Relaxed point defects in Bi3AsS6 (P21/m)

Each is one defect in a periodic cell, named by the atoms that it adds and removes. Nearby atoms may have rearranged, and its site needn't be the most stable one. Unless it was free, the lattice is the bulk crystal's, which may come from another functional.

One interstitial Bi atom (As6Bi19S36, charge +2, atomic moments summing to 0.7 μB), relaxed in r2SCAN+rVV10:
61
Lattice="0 11.6258 0 -3.7107 0 11.1889 11.8378 0 0.0653" pbc="T T T"
As 9.347 1.136 0.445
As 9.169 9.203 0.357
As 9.347 4.62 0.55
Bi 0.474 8.008 0.627
S 4.387 0.9 0.711
S 4.417 4.784 0.767
S 4.412 8.64 0.86
S 10.673 10.758 1.125
S 10.758 2.824 1.218
S 10.478 6.409 1.646
Bi 6.2 2.809 1.814
Bi 6.232 6.781 1.757
Bi 6.051 10.617 1.804
S 8.11 0.943 2.336
S 8.092 8.808 2.335
S 8.08 4.664 2.432
S 1.58 8.733 2.94
S 1.732 0.975 2.95
S 1.691 4.893 2.997
Bi -0.781 1.019 3.768
Bi -0.796 4.849 3.876
Bi -0.979 8.733 3.929
S 5.228 3.076 4.406
S 5.222 6.889 4.442
S 5.214 10.756 4.448
Bi 2.476 2.934 4.769
Bi 2.512 6.796 4.881
Bi 2.497 10.745 4.889
S -0.323 10.684 5.52
S 8.347 1.223 5.559
S -0.239 2.806 5.604
S -0.304 6.824 5.606
S 8.441 4.985 5.734
S 8.419 8.775 5.705
Bi 5.679 1.12 6.426
Bi 5.691 4.956 6.461
Bi 5.616 8.805 6.499
S 2.869 0.968 6.79
S 2.905 4.881 6.821
S 2.911 8.753 6.897
Bi 8.903 10.833 7.328
Bi 8.95 2.99 7.395
Bi 8.947 6.898 7.5
S 6.427 10.821 8.224
S 6.472 3.012 8.305
S 6.467 6.891 8.362
S 0.099 10.737 8.785
S 0.064 2.816 8.904
S -0.014 6.61 8.988
Bi 1.928 0.977 9.495
Bi 2.092 4.805 9.509
S -2.554 9.186 9.468
Bi 1.891 8.609 9.594
S -2.632 1.011 9.975
S -2.533 4.601 10.181
S 3.795 2.886 10.531
S 3.701 6.752 10.468
S 3.797 10.528 10.533
As -1.281 10.784 10.57
As -1.204 2.66 10.797
As -1.024 6.116 10.955

One interstitial Bi atom (As6Bi19S36, charge +4, atomic moments summing to 0.7 μB), relaxed in r2SCAN+rVV10:
61
Lattice="0 11.6258 0 -3.7107 0 11.1889 11.8378 0 0.0653" pbc="T T T"
As 9.292 5.328 0.314
As 9.181 8.702 0.446
As 9.351 0.914 0.637
S 4.395 0.951 0.747
S 4.425 4.875 0.694
S 4.306 8.63 0.675
Bi 0.994 0.253 1.11
S 10.68 6.972 1.129
S 10.436 10.563 1.394
S 11.007 2.241 1.595
Bi 6.117 2.911 1.728
Bi 6.061 10.607 1.802
Bi 6.235 6.678 1.937
S 8.154 4.865 2.307
S 8.023 8.686 2.411
S 7.953 0.946 2.453
S 2.744 1.176 2.895
S 1.804 4.893 2.929
S 1.623 9.041 2.903
Bi -0.72 4.899 3.674
Bi -0.84 8.838 3.868
Bi 10.39 1.03 4.249
S 5.3 6.854 4.437
S 5.247 3 4.582
S 5.244 10.717 4.566
Bi 2.515 6.896 4.71
Bi 2.545 3.085 4.89
Bi 2.533 10.798 4.855
S -0.248 6.792 5.443
S -0.36 3.002 5.478
S -0.293 10.747 5.612
S 8.368 4.907 5.688
S 8.449 8.842 5.802
S 8.319 0.987 5.954
Bi 5.699 4.949 6.516
Bi 5.526 1.066 6.612
Bi 5.725 8.8 6.555
S 2.841 5.06 6.726
S 2.901 8.836 6.786
S 2.825 1.144 6.932
Bi 8.984 6.81 7.434
Bi 8.84 3.073 7.577
Bi 8.891 10.647 7.695
S 6.363 3.022 8.389
S 6.571 6.858 8.403
S 6.4 10.677 8.453
S 0.082 2.943 8.815
S 0.015 6.644 8.842
S 0.116 10.376 8.833
Bi 2.028 8.637 9.341
Bi 1.979 0.938 9.543
Bi 1.96 4.778 9.477
S -2.517 1.281 9.839
S -2.644 4.792 10.079
S -2.559 8.488 10.11
S 3.65 2.814 10.535
S 3.601 10.567 10.536
S 3.96 6.672 10.569
As -1.207 3.006 10.688
As -1.179 6.495 10.757
As -0.952 9.91 10.79

One interstitial As atom (As7Bi18S36, charge +1), loosely relaxed in r2SCAN+rVV10:
61
Lattice="0 11.6258 0 -3.7107 0 11.1889 11.8378 0 0.0653" pbc="T T T"
As 9.746 9.257 0.273
As 9.419 1.126 0.44
As 9.383 4.641 0.603
As 0.022 7.722 0.594
S 4.458 0.939 0.687
S 4.423 4.92 0.757
S 4.469 8.708 0.844
S 10.771 2.836 1.225
S 10.837 11.012 1.175
Bi 6.241 10.657 1.628
Bi 6.207 2.848 1.739
Bi 6.347 6.882 1.689
S 10.549 6.262 1.867
S 8.371 8.854 2.095
S 8.138 1.018 2.317
S 8.074 4.698 2.449
S 1.153 8.591 2.373
S 1.776 0.907 2.957
S 1.712 4.747 3.046
Bi -0.716 0.897 3.841
Bi -1.084 8.566 3.928
Bi -0.744 4.675 4.032
S 5.285 3.031 4.384
S 5.291 6.839 4.431
S 5.342 10.684 4.417
Bi 2.543 2.823 4.774
Bi 2.568 6.74 4.801
Bi 2.625 10.58 4.764
S -0.217 10.51 5.467
S 8.439 1.166 5.628
S -0.206 6.725 5.633
S -0.13 2.635 5.734
S 8.499 4.983 5.824
S 8.437 8.702 5.803
Bi 5.743 1.032 6.354
Bi 5.721 4.907 6.421
Bi 5.613 8.748 6.469
S 2.915 0.683 6.679
S 2.895 4.931 6.708
S 2.911 8.66 6.832
Bi 8.933 2.935 7.505
Bi 8.925 10.745 7.455
Bi 8.897 6.851 7.657
S 6.422 10.788 8.221
S 6.435 2.972 8.303
S 6.406 6.834 8.394
S 0.008 10.785 8.826
S -0.036 2.954 8.95
S -0.123 6.702 9.048
Bi 1.934 0.993 9.469
Bi 1.997 4.891 9.502
Bi 1.86 8.716 9.547
S -2.71 9.266 9.741
S -2.67 1.105 9.991
S -2.609 4.699 10.283
S 3.691 6.831 10.422
S 3.63 10.69 10.351
S 3.731 3.013 10.49
As -1.358 10.813 10.65
As -1.261 2.762 10.815
As -1.102 6.258 11.036

One interstitial As atom (As7Bi18S36, charge +3), relaxed in r2SCAN+rVV10:
61
Lattice="0 11.6258 0 -3.7107 0 11.1889 11.8378 0 0.0653" pbc="T T T"
As 9.173 0.51 0.327
As 9.248 5.333 0.307
As 9.361 8.738 0.533
S 4.301 4.862 0.704
S 4.468 1.009 0.757
S 4.387 8.671 0.831
S 10.74 6.951 1.132
S 10.653 10.575 1.235
As 1.061 2.897 1.612
Bi 6.264 2.835 1.708
S 10.699 2.906 1.709
Bi 6.178 6.785 1.885
Bi 6.087 10.6 1.859
S 8.075 0.911 2.323
S 8.175 4.907 2.283
S 8.072 8.702 2.444
S 1.537 4.766 2.891
S 1.531 1.072 2.953
S 1.699 8.721 2.977
Bi -1.047 4.902 3.825
Bi -1.066 0.968 3.863
Bi -0.775 8.735 3.868
S 5.146 2.976 4.374
S 5.241 6.883 4.464
S 5.239 10.624 4.465
Bi 2.479 6.865 4.853
Bi 2.48 10.606 4.871
Bi 2.498 2.911 5.02
S -0.412 2.948 5.486
S 8.402 1.051 5.65
S -0.257 6.815 5.585
S -0.261 10.659 5.575
S 8.445 4.932 5.737
S 8.425 8.705 5.832
Bi 5.712 1.038 6.39
Bi 5.709 4.856 6.42
Bi 5.702 8.747 6.51
S 2.805 8.721 6.74
S 2.927 0.951 6.819
S 2.938 4.886 6.842
Bi 8.948 2.906 7.398
Bi 8.913 6.813 7.603
Bi 8.911 10.653 7.59
S 6.45 2.947 8.258
S 6.388 10.774 8.283
S 6.421 6.768 8.353
S 0.269 2.814 8.611
S 0.009 10.622 8.921
S -0.039 6.689 8.968
Bi 2.052 0.943 9.515
Bi 2.063 4.755 9.452
Bi 1.631 8.654 9.591
S -2.831 9.079 9.846
S -2.535 1.025 9.955
S -2.464 4.608 10.09
S 3.739 2.899 10.439
As -0.981 2.68 10.545
S 3.864 6.719 10.584
S 3.87 10.679 10.604
As -1.459 10.586 10.721
As -1.089 6.218 10.969

One interstitial As atom (As7Bi18S36, charge +5), loosely relaxed in r2SCAN+rVV10:
61
Lattice="0 11.6258 0 -3.7107 0 11.1889 11.8378 0 0.0653" pbc="T T T"
As 9.237 5.229 0.218
As 9.172 8.466 0.239
As 8.923 1.031 0.294
S 4.327 8.685 0.648
S 4.485 4.886 0.729
As 0.216 1.035 0.933
S 10.715 6.81 0.939
S 4.41 0.964 0.957
S 10.798 10.901 1.12
S 10.597 2.684 1.242
Bi 6.091 2.89 1.848
Bi 6.104 10.634 1.815
Bi 6.3 6.759 1.975
S 8.178 4.906 2.257
S 8.211 8.707 2.28
S 7.992 0.914 2.363
S 1.464 1.062 2.702
S 1.794 4.786 2.91
S 1.817 8.828 2.907
Bi -0.695 8.804 3.639
Bi -0.714 4.83 3.66
Bi -1.138 0.987 4.033
S 5.321 6.763 4.406
S 5.21 2.897 4.547
S 5.234 10.662 4.532
Bi 2.498 6.785 4.634
Bi 2.516 10.671 4.915
Bi 2.501 2.953 4.951
S -0.272 6.82 5.335
S -0.332 2.971 5.534
S -0.303 10.633 5.537
S 8.377 4.791 5.69
S 8.392 8.785 5.704
S 8.393 0.966 5.805
Bi 5.699 4.83 6.51
Bi 5.71 8.735 6.498
Bi 5.569 0.971 6.572
S 2.809 4.843 6.727
S 2.81 8.781 6.707
S 2.871 0.988 6.965
Bi 8.978 6.777 7.35
Bi 8.855 2.956 7.523
Bi 8.866 10.622 7.521
S 6.577 6.778 8.325
S 6.39 2.947 8.381
S 6.4 10.599 8.377
S 0.045 6.698 8.818
S -0.015 2.956 8.964
S -0.057 10.533 8.981
Bi 1.847 8.767 9.343
Bi 1.854 4.788 9.448
Bi 1.865 0.922 9.662
S -2.579 4.868 10.141
S -2.55 8.47 10.145
S -2.446 1.231 10.2
S 3.996 6.82 10.498
S 3.659 10.638 10.523
S 3.681 2.797 10.576
As -1.206 6.65 10.776
As -1.116 3.235 10.961
As -1.093 10.028 11.02

One interstitial As atom (As7Bi18S36, charge -1), relaxed in r2SCAN+rVV10:
61
Lattice="0 11.6258 0 -3.7107 0 11.1889 11.8378 0 0.0653" pbc="T T T"
As 9.18 4.388 0.43
As 9.964 9.214 0.371
As 9.493 0.978 0.53
S 4.448 0.862 0.743
S 4.615 8.639 0.799
S 4.533 4.943 0.892
As 0.106 7.626 0.993
S 10.789 2.789 1.158
S 11.012 10.978 1.314
Bi 6.306 10.661 1.634
Bi 6.378 6.781 1.7
Bi 6.113 2.838 1.821
S 10.41 6.363 2.042
S 8.442 8.862 2.027
S 8.201 0.963 2.394
S 8.103 4.563 2.423
S 1.296 8.646 2.669
S 1.734 0.945 2.998
S 1.667 4.744 3.048
Bi -0.744 0.927 3.95
Bi -1.16 8.623 3.94
Bi -0.815 4.661 3.968
S 5.234 10.869 4.328
S 5.304 3.022 4.449
S 5.156 6.812 4.357
Bi 2.46 6.725 4.804
Bi 2.576 10.679 4.797
Bi 2.484 2.859 4.863
S 8.329 8.876 5.511
S -0.338 6.703 5.577
S -0.247 10.555 5.562
S 8.381 4.994 5.733
S 8.523 1.191 5.833
S -0.095 2.669 5.787
Bi 5.621 8.81 6.317
Bi 5.797 1.064 6.426
Bi 5.687 4.944 6.422
S 2.964 0.753 6.768
S 2.839 4.929 6.762
S 2.94 8.687 6.816
Bi 8.999 10.744 7.338
Bi 8.872 6.907 7.393
Bi 8.974 3.135 7.887
S 6.364 6.992 8.198
S 6.489 10.702 8.191
S 6.37 3.04 8.353
S 0.161 6.799 8.779
S 0.186 10.642 8.843
S -0.199 2.904 9.092
Bi 1.841 0.97 9.528
Bi 2.148 8.679 9.546
Bi 1.86 4.84 9.629
S -2.821 5.434 9.761
S -2.416 8.871 9.776
S -2.626 0.523 9.902
S 3.713 10.787 10.346
S 3.772 6.641 10.42
As -1.971 2.622 10.526
As -1.288 6.861 10.547
S 3.852 2.956 10.608
As -1.138 10.571 10.719

One interstitial As atom (As7Bi18S36, charge -3), loosely relaxed in r2SCAN+rVV10:
61
Lattice="0 11.6258 0 -3.7107 0 11.1889 11.8378 0 0.0653" pbc="T T T"
As 9.048 9.159 0.059
S 10.504 10.96 0.176
As 9.458 1.525 0.373
As 9.418 5.306 0.521
S 4.446 1.003 0.921
S 4.572 8.741 0.979
S 4.499 5.024 1.102
S 11.194 2.604 1.25
S 10.956 6.615 1.392
As 0.21 10.5 1.636
Bi 6.2 3.004 1.84
Bi 6.17 10.779 1.845
Bi 6.266 6.86 1.945
S 8.39 8.972 2.178
S 8.321 1.12 2.296
S 8.258 4.875 2.414
S 1.796 4.768 3.162
S 1.888 8.554 3.224
S 2.008 1.015 3.257
Bi -0.607 0.878 3.494
Bi -0.763 8.632 3.555
Bi -0.725 4.743 3.844
S 5.121 10.688 4.394
S 5.208 2.927 4.518
S 5.121 6.614 4.501
Bi 2.423 2.881 5.145
Bi 2.394 6.674 5.109
Bi 2.43 10.604 5.088
S 8.35 8.67 5.464
S -0.349 10.547 5.454
S -0.281 2.831 5.62
S -0.344 6.619 5.623
S 8.421 0.954 5.666
S 8.427 4.795 5.805
Bi 5.688 8.665 6.347
Bi 5.718 0.953 6.43
Bi 5.663 4.787 6.57
S 2.976 0.895 7.044
S 2.981 8.666 7.035
S 3.016 4.823 7.22
Bi 9.025 10.546 7.193
Bi 8.968 6.757 7.432
Bi 8.998 2.852 7.618
S 6.51 10.572 8.127
S 6.426 6.874 8.248
S 6.487 2.807 8.389
S 0.112 10.524 8.907
S -0.055 2.92 9.019
S -0.136 6.876 8.998
Bi 1.763 1.067 9.619
Bi 1.854 8.702 9.597
S -2.537 0.587 9.783
Bi 1.821 4.911 9.758
S -2.869 5.277 9.788
S -2.791 8.804 9.95
S 3.721 10.64 10.443
As -1.901 2.617 10.498
S 3.534 3.018 10.497
S 3.865 6.693 10.679
As -1.64 6.859 10.717
As -1.458 10.446 10.854

One interstitial As atom (As7Bi18S36, charge +2, atomic moments summing to 0.6 μB), loosely relaxed in r2SCAN+rVV10:
61
Lattice="0 11.6258 0 -3.7107 0 11.1889 11.8378 0 0.0653" pbc="T T T"
As 9.444 9.352 0.26
As 9.337 1.221 0.41
As 9.349 4.696 0.525
As 0.022 7.852 0.561
S 4.494 1.009 0.717
S 4.383 5.017 0.725
S 4.445 8.778 0.863
S 10.714 11.054 1.036
S 10.743 2.895 1.163
Bi 6.302 6.932 1.719
Bi 6.169 10.714 1.749
Bi 6.212 2.944 1.801
S 10.68 6.272 1.78
S 8.298 8.908 2.194
S 8.104 1.115 2.339
S 1.135 8.659 2.347
S 8.11 4.818 2.42
S 1.767 0.835 2.954
S 1.736 4.721 3.037
Bi -0.728 0.84 3.796
Bi -1.101 8.497 3.927
Bi -0.746 4.638 3.964
S 5.285 2.922 4.428
S 5.282 6.766 4.453
S 5.298 10.628 4.46
Bi 2.519 2.766 4.764
Bi 2.562 6.685 4.824
Bi 2.58 10.541 4.83
S -0.265 10.467 5.462
S 8.406 1.082 5.633
S -0.228 6.661 5.62
S -0.17 2.592 5.676
S 8.476 4.898 5.795
S 8.42 8.647 5.797
Bi 5.728 0.956 6.424
Bi 5.712 4.839 6.438
Bi 5.605 8.675 6.511
S 2.878 0.678 6.715
S 2.875 4.865 6.71
S 2.902 8.601 6.881
Bi 8.953 10.682 7.444
Bi 8.956 2.859 7.479
Bi 8.918 6.762 7.607
S 6.472 2.912 8.319
S 6.462 10.682 8.27
S 6.435 6.768 8.389
S 0.087 10.867 8.821
S 0.061 2.956 8.922
S -0.056 6.777 9.009
Bi 1.961 1.063 9.5
Bi 2.034 4.962 9.484
Bi 1.889 8.765 9.576
S -2.567 9.243 9.755
S -2.613 1.109 10.005
S -2.537 4.695 10.192
S 3.755 3.1 10.514
S 3.709 6.896 10.456
S 3.751 10.689 10.474
As -1.269 10.839 10.652
As -1.222 2.782 10.787
As -1.087 6.303 10.974

One interstitial As atom (As7Bi18S36, charge +4, atomic moments summing to 0.7 μB), loosely relaxed in r2SCAN+rVV10:
61
Lattice="0 11.6258 0 -3.7107 0 11.1889 11.8378 0 0.0653" pbc="T T T"
As 9.268 5.272 0.269
As 9.211 8.555 0.309
As 9.068 0.971 0.405
S 4.252 8.691 0.668
S 4.529 4.897 0.799
As 0.414 0.868 0.947
S 4.396 0.96 0.925
S 10.735 6.853 1.02
S 10.752 10.808 1.217
S 10.72 2.529 1.285
Bi 6.107 2.879 1.814
Bi 6.079 10.631 1.8
Bi 6.257 6.74 1.953
S 8.163 4.919 2.282
S 8.216 8.745 2.307
S 8.008 0.884 2.401
S 1.775 4.807 2.933
S 1.517 1.009 2.96
S 1.753 8.835 2.954
Bi -0.739 4.858 3.666
Bi -0.756 8.808 3.713
Bi -1.096 0.996 4.022
S 5.265 6.795 4.395
S 5.177 2.926 4.518
S 5.192 10.693 4.498
Bi 2.474 6.793 4.683
Bi 2.48 10.669 4.938
Bi 2.481 2.982 4.965
S -0.303 6.798 5.38
S -0.372 3.004 5.536
S 8.346 4.877 5.63
S -0.332 10.638 5.604
S 8.403 8.809 5.696
S 8.382 0.975 5.783
Bi 5.563 0.998 6.542
Bi 5.675 4.861 6.489
Bi 5.703 8.77 6.493
S 2.825 4.881 6.784
S 2.845 8.754 6.781
S 2.874 1.01 6.962
Bi 8.964 6.788 7.341
Bi 8.864 2.983 7.465
Bi 8.889 10.662 7.504
S 6.391 2.97 8.33
S 6.545 6.816 8.308
S 6.409 10.638 8.361
S 0.038 6.657 8.826
S 0.075 2.997 8.868
S -0.024 10.485 8.953
Bi 1.876 8.724 9.356
Bi 1.929 4.802 9.521
Bi 1.904 0.924 9.656
S -2.493 1.357 9.825
S -2.643 4.851 10.01
S -2.57 8.438 10.123
S 4.033 6.816 10.542
S 3.634 10.589 10.509
S 3.71 2.779 10.573
As -1.247 3.096 10.717
As -1.24 6.591 10.736
As -1.11 10.008 10.956

One interstitial S atom (As6Bi18S37, charge +2), loosely relaxed in r2SCAN+rVV10:
61
Lattice="0 11.6258 0 -3.7107 0 11.1889 11.8378 0 0.0653" pbc="T T T"
As 9.298 1.59 0.207
As 9.31 5.013 0.477
As 9.398 8.479 0.523
S 4.245 4.871 0.725
S 4.499 1.019 0.753
S 4.379 8.804 0.862
S 10.721 3.168 1.08
S 10.761 6.72 1.175
S 0.925 9.206 1.258
S 10.957 10.149 1.42
Bi 6.169 10.684 1.681
Bi 6.243 2.881 1.835
Bi 6.075 6.832 1.788
S 8.204 1.098 2.193
S 8.097 4.931 2.393
S 8.102 8.667 2.375
S 1.737 0.877 2.931
S 1.672 4.896 2.976
S 1.505 8.675 3.192
Bi -0.801 0.953 3.671
Bi -0.816 4.869 3.789
Bi -1.145 8.628 4.057
S 5.233 2.963 4.332
S 5.155 10.607 4.43
S 5.168 6.748 4.502
Bi 2.492 2.856 4.667
Bi 2.486 6.658 5.016
Bi 2.482 10.725 4.956
S -0.295 2.847 5.43
S 8.368 1.101 5.507
S -0.434 10.699 5.491
S -0.342 6.694 5.683
S 8.407 4.92 5.772
S 8.404 8.648 5.821
Bi 5.71 0.976 6.346
Bi 5.708 4.834 6.497
Bi 5.568 8.729 6.487
S 2.926 1.049 6.793
S 2.848 4.764 6.821
S 2.886 8.703 6.928
Bi 8.957 2.848 7.359
Bi 8.876 10.702 7.462
Bi 8.884 6.757 7.636
S 6.358 10.74 8.226
S 6.504 2.862 8.283
S 6.366 6.752 8.36
S 0.172 10.78 8.674
S 0.027 2.837 8.838
S -0.021 6.632 8.988
Bi 1.886 4.868 9.439
Bi 2.035 0.951 9.483
Bi 1.915 8.748 9.592
S -2.588 9.133 9.609
S -2.642 0.976 9.981
S -2.57 4.625 10.152
S 3.944 2.911 10.485
S 3.611 6.764 10.528
S 3.694 10.603 10.462
As -1.219 10.72 10.492
As -1.226 2.679 10.711
As -1.142 6.19 10.967

One interstitial S atom (As6Bi18S37, charge +4), loosely relaxed in r2SCAN+rVV10:
61
Lattice="0 11.6258 0 -3.7107 0 11.1889 11.8378 0 0.0653" pbc="T T T"
As 9.288 1.467 0.247
As 9.206 8.22 0.268
As 9.416 4.843 0.507
S 4.338 0.979 0.708
S 4.45 4.773 0.832
S 4.53 8.703 0.779
S 10.791 3.062 1.096
S 10.686 6.683 1.216
Bi 6.296 10.56 1.695
S 10.798 10.668 1.698
S 0.961 10.667 1.767
Bi 6.245 2.889 1.867
Bi 6.153 6.702 1.851
S 8.246 0.983 2.228
S 8.141 8.668 2.276
S 8.137 4.786 2.425
S 1.5 0.808 2.784
S 1.512 8.934 2.836
S 1.737 4.865 2.918
Bi -0.738 4.878 3.812
Bi -1.118 1.054 3.901
Bi -1.128 8.729 3.926
S 5.283 3.056 4.447
S 5.159 10.782 4.375
S 5.268 6.778 4.453
Bi 2.549 3.02 4.78
Bi 2.536 6.76 4.798
Bi 2.545 10.695 5.036
S -0.213 2.955 5.545
S -0.226 6.809 5.532
S -0.393 10.713 5.503
S 8.409 8.856 5.622
S 8.461 1.093 5.735
S 8.429 4.872 5.829
Bi 5.716 1.025 6.424
Bi 5.717 8.827 6.383
Bi 5.727 4.91 6.5
S 2.791 4.877 6.63
S 2.939 1.047 6.819
S 2.931 8.717 6.787
Bi 8.971 10.695 7.398
Bi 8.925 2.999 7.615
Bi 8.913 6.826 7.594
S 6.459 10.734 8.239
S 6.391 6.943 8.268
S 6.438 2.937 8.357
S 0.221 10.543 8.687
S -0.004 6.737 8.924
S -0.058 2.788 8.976
Bi 2.063 0.87 9.469
Bi 2.047 8.663 9.536
Bi 1.606 4.756 9.58
S -2.863 5.231 9.806
S -2.568 8.777 9.979
S -2.469 0.678 10.13
S 3.738 10.632 10.42
S 3.884 2.829 10.558
S 3.896 6.78 10.581
As -1.019 10.424 10.59
As -1.487 6.731 10.711
As -1.079 2.296 10.986

One interstitial S atom (As6Bi18S37, charge -2), loosely relaxed in r2SCAN+rVV10:
61
Lattice="0 11.6258 0 -3.7107 0 11.1889 11.8378 0 0.0653" pbc="T T T"
As 9.581 5.459 0.44
As 9.499 7.921 0.398
As 9.543 1.604 0.508
S 10.047 10.967 0.499
S 4.059 4.805 0.671
S 4.597 0.912 0.938
S 4.446 8.814 0.929
S 11.232 6.78 1.41
S 11.201 2.618 1.585
Bi 6.227 2.958 1.634
Bi 6.383 10.604 1.631
Bi 6.068 6.737 1.676
S -0.206 10.662 1.653
S 8.284 4.978 2.202
S 8.204 8.371 2.218
S 8.141 1.284 2.314
S 1.683 4.838 3.055
S 1.796 8.698 3.101
S 1.907 0.975 3.165
Bi -0.671 0.93 3.697
Bi -0.736 8.769 3.812
Bi -0.835 4.831 3.858
S 5.166 3.04 4.338
S 5.16 6.854 4.37
S 5.209 10.662 4.389
Bi 2.485 2.939 4.935
Bi 2.454 6.793 4.926
Bi 2.483 10.645 5.012
S 8.413 1.051 5.622
S -0.3 2.948 5.596
S 8.421 4.928 5.639
S -0.305 6.738 5.646
S 8.41 8.767 5.676
S -0.258 10.553 5.656
Bi 5.675 1.035 6.3
Bi 5.661 4.89 6.388
Bi 5.614 8.773 6.391
S 2.953 0.997 6.927
S 3.013 4.873 6.954
S 2.945 8.67 6.972
Bi 8.91 2.932 7.352
Bi 8.89 6.865 7.426
Bi 8.874 10.682 7.497
S 6.404 2.974 8.214
S 6.315 10.768 8.155
S 6.418 6.819 8.301
S -0.247 2.678 8.919
S -0.218 10.743 8.938
S -0.404 6.713 9.081
Bi 1.676 4.775 9.344
Bi 1.84 0.898 9.542
Bi 1.635 8.711 9.534
S -3 9.119 9.811
S -2.981 0.988 9.909
S -2.8 4.498 10.192
S 3.472 3.036 10.323
S 3.27 6.704 10.289
S 3.555 10.511 10.298
As -1.707 10.665 10.706
As -1.548 2.609 10.758
As -1.344 6.13 11.037

One interstitial S atom (As6Bi18S37, charge -4), loosely relaxed in r2SCAN+rVV10:
61
Lattice="0 11.6258 0 -3.7107 0 11.1889 11.8378 0 0.0653" pbc="T T T"
As 9.621 8.448 0.331
As 9.499 4.905 0.459
S 4.12 4.83 0.582
S 4.306 8.724 0.653
S 4.61 0.761 0.921
As 9.94 1.337 0.897
S 10.881 6.625 1.086
S 10.887 10.017 1.17
S 10.852 3.33 1.449
Bi 6.023 2.91 1.56
Bi 6.124 6.647 1.556
Bi 6.851 10.7 2.049
S 8.158 8.241 2.138
S 8.071 4.887 2.244
S 8.089 1.519 2.32
S 1.543 1.082 2.935
S 1.638 4.987 3.018
S 1.753 8.819 2.968
Bi -1.105 1.061 3.726
Bi -0.989 8.896 3.659
S 8.86 10.707 3.848
Bi -0.834 5.032 4.072
S 5.24 2.925 4.344
S 5.253 6.916 4.265
S 5.282 10.751 4.374
Bi 2.408 10.797 4.699
Bi 2.365 2.975 4.807
Bi 2.432 6.949 4.798
S -0.229 10.725 5.429
S -0.202 3.165 5.733
S 8.453 4.92 5.716
S -0.172 6.913 5.731
S 8.478 1.144 5.984
S 8.585 8.652 5.975
Bi 5.68 4.936 6.253
Bi 5.697 8.793 6.347
Bi 5.587 1.066 6.376
S 2.881 1.088 6.83
S 3.003 4.931 6.792
S 3.003 8.884 6.8
Bi 8.785 3 7.723
Bi 8.901 6.731 7.655
Bi 8.886 10.693 7.744
S 6.207 3.086 8.229
S 6.332 6.807 8.256
S 6.341 10.692 8.282
S -0.099 10.54 8.927
S -0.196 2.548 8.958
S -0.142 6.689 8.951
Bi 1.764 4.651 9.229
Bi 1.972 8.655 9.474
Bi 1.953 0.769 9.656
S -2.719 8.73 9.855
S -3.096 1.23 9.962
S 3.531 2.89 10.349
S -2.645 4.652 10.28
S 3.478 6.57 10.251
S 3.738 10.495 10.465
As -1.515 2.598 10.804
As -1.185 10.043 10.836
As -1.168 6.31 10.934

One interstitial S atom (As6Bi18S37, charge +3, atomic moments summing to 0.7 μB), loosely relaxed in r2SCAN+rVV10:
61
Lattice="0 11.6258 0 -3.7107 0 11.1889 11.8378 0 0.0653" pbc="T T T"
As 9.29 1.528 0.221
As 9.153 8.288 0.379
As 9.362 4.905 0.496
S 4.506 0.985 0.682
S 4.243 4.851 0.692
S 4.41 8.745 0.849
S 10.754 3.088 1.107
S 10.707 6.71 1.119
S 0.762 10.114 1.509
S 10.627 10.437 1.632
Bi 6.163 10.638 1.696
Bi 6.259 2.859 1.844
Bi 6.051 6.771 1.875
S 8.186 1.071 2.214
S 8.12 4.864 2.404
S 8.035 8.604 2.354
S 1.327 8.589 2.72
S 1.744 1.001 2.957
S 1.707 4.946 2.979
Bi -0.831 1.008 3.726
Bi -0.781 4.899 3.793
Bi -1.224 8.656 3.994
S 5.251 2.951 4.357
S 5.218 10.6 4.421
S 5.197 6.757 4.516
Bi 2.496 2.915 4.702
Bi 2.512 10.688 4.85
Bi 2.495 6.75 5.011
S -0.366 10.671 5.438
S -0.278 2.926 5.483
S 8.402 1.043 5.564
S -0.308 6.766 5.63
S 8.423 4.892 5.78
S 8.409 8.635 5.828
Bi 5.732 0.952 6.332
Bi 5.741 4.827 6.507
Bi 5.6 8.738 6.513
S 2.873 0.918 6.674
S 2.845 4.904 6.813
S 2.897 8.78 6.903
Bi 8.972 2.842 7.386
Bi 8.907 10.652 7.507
Bi 8.92 6.745 7.648
S 6.509 2.852 8.283
S 6.398 10.729 8.25
S 6.405 6.754 8.36
S 0.212 10.686 8.66
S 0.066 2.811 8.836
S -0.027 6.631 8.988
Bi 1.781 4.798 9.403
Bi 2.086 0.888 9.488
Bi 1.959 8.706 9.587
S -2.592 9.05 9.696
S -2.559 0.922 9.999
S -2.562 4.599 10.147
S 3.95 2.878 10.493
As -1.148 10.603 10.475
S 3.72 10.57 10.458
S 3.784 6.803 10.617
As -1.194 2.638 10.748
As -1.171 6.185 10.974
